Relaxed surfaces of MgTe (P42/mnm)

Miller indices refer to the conventional cell with roughly a = 7.8 Å, c = 4.5 Å. A slab's termination, or an adsorbate's site, needn't be the most stable one. Unless it was free, the lattice is the bulk crystal's, which may come from another functional.

A (100) slab (8 Mg and 8 Te atoms), relaxed in r2SCAN+rVV10 with the first 8 atoms held:
16
Lattice="4.6435 0 0 0 7.7387 0 0 0 27.1756" pbc="T T F"
Mg 2.322 5.18 11.029
Te 2.322 2.379 11.209
Te 0 6.249 12.098
Mg 0 1.311 12.277
Mg 0 6.428 14.899
Te 0 1.49 15.078
Te 2.322 5.359 15.967
Mg 2.322 2.558 16.146
Te 0 1.7 7.166
Mg 0 6.917 8.037
Te 2.322 5.452 8.237
Mg 2.322 2.561 8.373
Mg 2.322 5.178 18.802
Te 2.322 2.286 18.939
Mg 0 0.821 19.139
Te 0 6.039 20.01

A (201) slab (16 Mg and 16 Te atoms), relaxed in r2SCAN+rVV10 with the first 12 atoms held:
32
Lattice="7.7387 0 0 0 12.0887 0 0 0 25.5272" pbc="T T F"
Mg 2.558 2.035 10.798
Te 5.359 1.92 10.936
Te 2.379 7.395 11.619
Mg 5.18 7.281 11.757
Mg 1.311 9.863 12.284
Te 6.249 9.748 12.422
Te 1.49 3.135 13.105
Mg 6.428 3.02 13.243
Mg 2.558 5.602 13.771
Te 5.359 5.487 13.908
Te 2.379 10.963 14.591
Mg 5.18 10.848 14.729
Te 1.655 7.936 7.091
Te 5.382 10.704 7.789
Mg 6.848 8.449 7.86
Te 2.234 3.63 8.532
Mg 2.869 9.914 8.465
Mg 4.801 3.97 9.183
Mg 1.443 6.158 9.235
Te 6.303 6.227 9.452
Te 1.496 11.627 10.132
Mg 6.402 11.507 10.211
Mg 1.336 1.376 15.316
Te 6.243 1.256 15.395
Te 1.435 6.656 16.075
Mg 6.296 6.725 16.292
Mg 2.938 8.913 16.344
Te 5.505 9.252 16.996
Mg 4.87 2.969 17.062
Te 2.357 2.178 17.738
Mg 0.891 4.434 17.667
Te 6.084 4.946 18.436

A (111) slab (12 Mg and 12 Te atoms), relaxed in r2SCAN+rVV10 with the first 10 atoms held:
24
Lattice="9.0249 0 0 2.3892 8.7029 0 0 0 24.9416" pbc="T T F"
Mg 7.635 1.271 10.701
Mg 3.247 7.026 10.701
Mg 3.123 2.381 11.271
Te 1.012 0.771 12.064
Te 5.524 1.562 12.471
Te 2.969 4.914 12.471
Te 7.481 5.704 12.878
Mg 5.371 4.095 13.67
Mg 9.883 5.204 14.241
Mg 7.635 8.153 14.241
Te 3.468 2.264 8.506
Mg 5.649 3.84 8.576
Te 8.24 3.236 8.865
Mg 7.186 8.65 8.916
Te 5.367 6.568 8.957
Te 9.724 7.579 9.211
Mg 7.936 5.634 10.162
Mg 0.557 0.842 14.78
Te 10.183 7.6 15.731
Mg 3.696 6.528 16.026
Te 5.515 8.611 15.985
Te 9.278 3.24 16.077
Mg 2.844 2.636 16.365
Te 5.025 4.212 16.435
